Relaxed structures: amorphous Co84Ta10W6

A learned potential made each cell by melting and quenching, and DFT then relaxed it at 0 K.

A cell of the glass, with its volume free (Co84Ta10W6), relaxed in r2SCAN:
100
Lattice="10.5975 0 0 0 10.5975 0 0 0 10.5975" pbc="T T T"
Ta 2.657 3.131 0.057
Co 1.523 7.291 0.147
Co 4.329 0.797 0.219
Co 8.311 6.753 0.303
Co 3.163 9.344 0.324
Co 5.687 2.691 0.608
Co 6.756 0.531 0.71
Co 3.941 7.288 0.9
Co 4.788 4.836 1.02
Co 0.899 9.668 0.993
Ta 9.946 2.947 1.062
Co 7.565 8.898 1.072
Ta 7.461 4.564 1.259
Co 9.194 0.29 1.448
Co 2.456 5.405 1.478
W 10.301 5.697 1.63
Co 6.096 7.1 1.552
Co 1.157 1.311 1.71
Co 5.293 9.548 1.887
Co 9.864 8.261 2.151
Co 7.709 2.168 2.322
Co 3.469 2.382 2.322
Co 1.331 3.588 2.32
Co 3.059 10.548 2.377
Co 5.472 1.181 2.578
Ta 1.979 7.874 2.553
Co 8.212 6.708 2.714
Co 5.582 3.48 3.064
Co 4.021 5.93 3.135
Co 7.552 10.358 3.096
Co 9.921 1.826 3.412
Co 6.274 5.618 3.401
W 0.371 10.159 3.371
Co 8.635 4.223 3.49
Co 6.66 8.238 3.542
Co 4.286 8.276 3.507
Co 1.496 5.728 3.643
Co 2.876 3.945 4.067
Co 1.905 1.646 4.185
Co 9.976 6.159 4.185
Co 0.236 3.8 4.319
Co 4.644 10.471 4.3
Co 8.942 8.357 4.453
Co 2.514 9.607 4.56
Co 4.382 2.166 4.672
Co 0.633 8.033 4.745
Co 6.636 1.402 4.766
Co 2.88 7.016 5.044
Co 6.926 3.828 5.075
Co 4.745 4.673 5.197
Co 5.269 6.962 5.175
Ta 8.883 0.068 5.31
Co 8.768 2.479 5.391
W 7.68 6.384 5.372
Co 6.428 9.513 5.459
Co 0.573 10.492 5.833
Co 9.377 4.675 5.962
Co 1.396 5.345 6.04
Co 2.814 0.703 6.191
Co 4.267 8.852 6.318
Co 3.152 3.268 6.356
Ta 0.654 2.566 6.452
Co 4.995 0.617 6.64
Co 10.157 6.943 6.641
Co 7.954 8.458 6.693
Co 5.665 2.757 6.759
Ta 1.905 8.595 6.891
Co 7.318 0.79 7.141
Co 6.129 5.094 7.115
W 3.727 5.993 7.213
Co 5.927 7.461 7.366
Co 9.566 1.119 7.691
Ta 8.182 3.277 7.776
Ta 9.807 9.215 7.878
Co 10.476 4.868 7.975
Co 1.277 0.515 8.055
W 8.163 6.126 8.063
Co 6.02 9.65 8.061
Co 2.077 4.153 8.197
Co 3.278 1.863 8.314
Co 1.505 6.598 8.326
Co 3.709 10.186 8.566
W 4.584 3.889 8.765
Co 5.813 1.478 9.018
Co 3.56 7.875 8.976
Co 0.279 2.661 9.105
Co 7.628 8.226 9.169
Co 1.34 9.109 9.32
Co 10.125 6.919 9.406
Co 7.945 10.541 9.4
Co 6.763 4.212 9.522
Ta 5.694 6.422 9.662
Co 3.171 5.675 9.818
Co 9.173 4.599 9.919
Co 10.285 0.551 10.007
Co 2.048 0.731 10.189
Co 8.138 2.193 10.171
Co 0.919 4.887 10.235
Co 5.538 9.075 10.235
Co 9.61 8.871 10.486

A cell of the glass, with its volume free (Co84Ta10W6), relaxed in r2SCAN:
100
Lattice="10.5962 0 0 0 10.5962 0 0 0 10.5962" pbc="T T T"
Co 0.171 2.817 0.24
Co 10.302 0.234 0.334
Co 6.284 1.06 0.286
Co 7.093 5.138 0.465
Co 3.117 5.339 0.488
Co 7.959 9.581 0.591
Co 2.114 7.652 0.716
Co 4.431 7.381 0.867
Co 8.476 1.392 0.962
Co 5.641 9.482 1.038
Co 2.041 1.241 1.346
Co 8.951 3.613 1.377
Co 3.261 9.598 1.378
Co 9.303 5.808 1.705
Co 6.42 3.009 1.764
Co 5.204 5.394 1.775
Co 7.042 7.205 1.83
Co 9.302 8.291 1.902
Co 4.572 1.286 2.044
Ta 1.132 4.339 1.988
Co 0.877 9.68 2.006
Co 3.524 3.501 2.164
Co 0.588 6.959 2.178
Co 10.59 1.751 2.374
Co 6.744 0.507 2.52
Co 3.005 6.173 2.687
Co 9.247 10.467 2.921
Ta 4.769 8.445 3.139
Co 8.386 2.173 3.159
Ta 7.465 4.736 3.257
Co 7.27 8.988 3.313
Co 3.076 0.177 3.375
Co 2.198 8.288 3.431
Co 9.996 3.915 3.733
Co 8.799 6.915 3.841
Co 4.774 4.598 3.866
Co 1.642 2.254 3.966
Co 6.191 2.499 4.021
Co 10.425 8.604 4.024
Co 3.97 2.387 4.189
Co 6.285 6.709 4.235
Co 2.322 4.482 4.297
Co 0.727 6.23 4.416
Co 1.097 10.538 4.459
Co 5.273 0.168 4.59
Co 7.578 0.613 4.745
Co 10.005 1.539 4.768
Ta 3.747 6.547 5.131
Co 8.154 3.023 5.348
Co 3.362 9.401 5.27
Co 8.442 9.157 5.357
Co 5.553 8.54 5.605
Co 0.614 3.7 5.736
Co 3.1 1.075 5.82
Ta 9.035 5.304 5.81
Co 1.518 8.211 5.757
W 6.246 4.674 5.946
Co 9.945 7.534 6.198
Co 5.676 1.976 6.271
W 3.595 3.812 6.327
Co 7.403 7.225 6.319
Co 10.49 9.835 6.357
W 0.957 1.526 6.831
Ta 8.732 1.095 6.94
Co 6.89 10.131 6.934
Ta 1.504 5.78 6.97
Co 3.384 8.015 7.256
W 4.574 10.318 7.346
Co 4.547 5.953 7.439
Co 7.705 3.308 7.699
Co 9.915 4.026 7.687
Co 2.154 10.102 7.742
Co 5.765 7.921 7.921
Co 3.472 2.037 8.091
Co 0.85 8.089 8.129
Co 5.428 3.78 8.202
Co 9.635 6.402 8.214
Co 1.368 3.42 8.332
W 7.19 5.753 8.372
Ta 8.478 8.668 8.366
Co 6.022 1.532 8.541
Co 10.428 10.33 8.638
Co 3.235 4.57 8.806
Co 9.687 2.121 9.011
Co 2.809 6.879 9.192
Co 8.095 0.488 9.313
Co 6.176 9.82 9.307
Co 1.426 1.294 9.404
Co 4.043 8.802 9.571
Co 9.062 4.538 9.787
Co 5.083 5.863 9.758
Co 7.394 2.939 9.986
Ta 0.71 5.616 9.951
Ta 3.917 0.644 10.105
Co 1.766 9.67 10.109
Co 6.474 7.685 10.169
Co 8.641 6.928 10.417
Co 10.471 8.309 10.374
Co 2.416 3.108 10.497
W 4.852 3.372 10.544

A cell of the glass, with its volume free (Co84Ta10W6), relaxed in r2SCAN:
100
Lattice="10.5824 0 0 0 10.5824 0 0 0 10.5824" pbc="T T T"
Co 0.159 0.218 0.149
Co 7.093 8.301 0.101
Co 5.055 4.065 0.64
Co 3.794 6.31 0.58
Co 1.496 7.447 0.658
Co 2.306 1.032 0.754
Co 5.872 10.233 0.76
Co 10.278 5.858 1.029
Co 4.591 1.634 1.173
Co 9.756 8.803 1.25
Co 6.351 6.283 1.292
Co 9.518 3.52 1.44
Co 3.72 9.832 1.487
Co 2.745 3.393 1.646
Co 7.157 1.825 1.725
Co 9.365 0.778 1.932
Co 7.629 9.691 2.111
Co 2.066 5.625 2.175
Co 8.166 7.449 2.192
Co 0.79 1.944 2.276
Co 5.49 8.246 2.322
Ta 1.273 9.719 2.376
Co 3.034 7.704 2.515
W 6.884 4.225 2.603
Co 4.464 5.575 2.745
Co 4.748 3.022 2.915
Co 8.99 5.404 3.01
Co 0.243 7.166 2.951
Co 2.946 1.27 3.13
W 5.488 0.366 3.22
Ta 0.552 4.148 3.443
Co 8.88 2.829 3.523
Co 9.634 9.344 3.59
Co 6.712 6.385 3.726
Co 7.973 0.574 3.839
Co 3.649 9.475 3.867
Co 10.349 1.112 4.212
Co 3.096 4.141 4.168
Co 6.611 2.461 4.287
Co 6.813 8.995 4.301
Co 2.144 6.485 4.449
Co 8.769 7.336 4.511
Co 5.337 4.456 4.832
Ta 4.691 7.287 4.802
Co 4.336 1.789 5.065
Co 1.832 2.26 5.088
Co 10.368 5.809 5.106
W 1.638 10.25 5.064
Co 0.399 8.142 5.192
Ta 8.109 4.609 5.351
Co 6.408 0.612 5.694
Co 10.273 3.203 5.682
Co 8.444 1.843 5.777
Co 1.567 4.539 5.936
Co 7.026 7.204 6.001
Co 4.454 9.933 5.957
Ta 8.99 9.922 5.966
Co 2.78 8.272 6.184
Co 0.21 1.076 6.639
Co 6.402 2.912 6.641
Co 3.384 5.963 6.593
Ta 3.671 3.389 6.849
Co 6.562 9.235 6.816
Co 2.75 1.012 6.91
Co 1.176 6.707 6.896
Ta 5.76 5.467 7.061
Ta 9.252 7.172 7.187
Co 10.184 4.871 7.359
Co 4.752 7.75 7.634
Co 5.02 1.209 7.698
Ta 0.906 9.247 7.679
Co 7.486 0.789 7.852
Co 0.905 2.823 7.961
W 8.747 2.916 7.988
Co 3.487 9.62 8.113
Co 7.906 5.174 8.192
Co 1.833 4.867 8.263
Co 6.957 7.519 8.429
Co 8.419 9.262 8.429
Co 9.821 0.525 8.619
Co 5.694 3.691 8.749
Co 2.613 7.303 8.848
Co 1.712 0.825 8.936
Co 3.929 5.319 9.029
Co 6.003 9.74 9.009
Co 0.35 6.523 9.171
Ta 3.365 2.79 9.655
Co 9.967 4.4 9.723
Co 5.964 6.015 9.705
Co 10.173 8.609 9.688
Co 4.04 0.315 9.865
W 6.328 1.705 9.896
Co 8.596 6.632 10.059
Co 4.487 8.328 10.246
Co 2.109 9.397 10.212
Co 8.982 2.027 10.299
Co 0.799 2.676 10.462
W 7.551 4.154 10.518
Co 8.223 10.442 10.485
Co 1.754 4.973 10.571
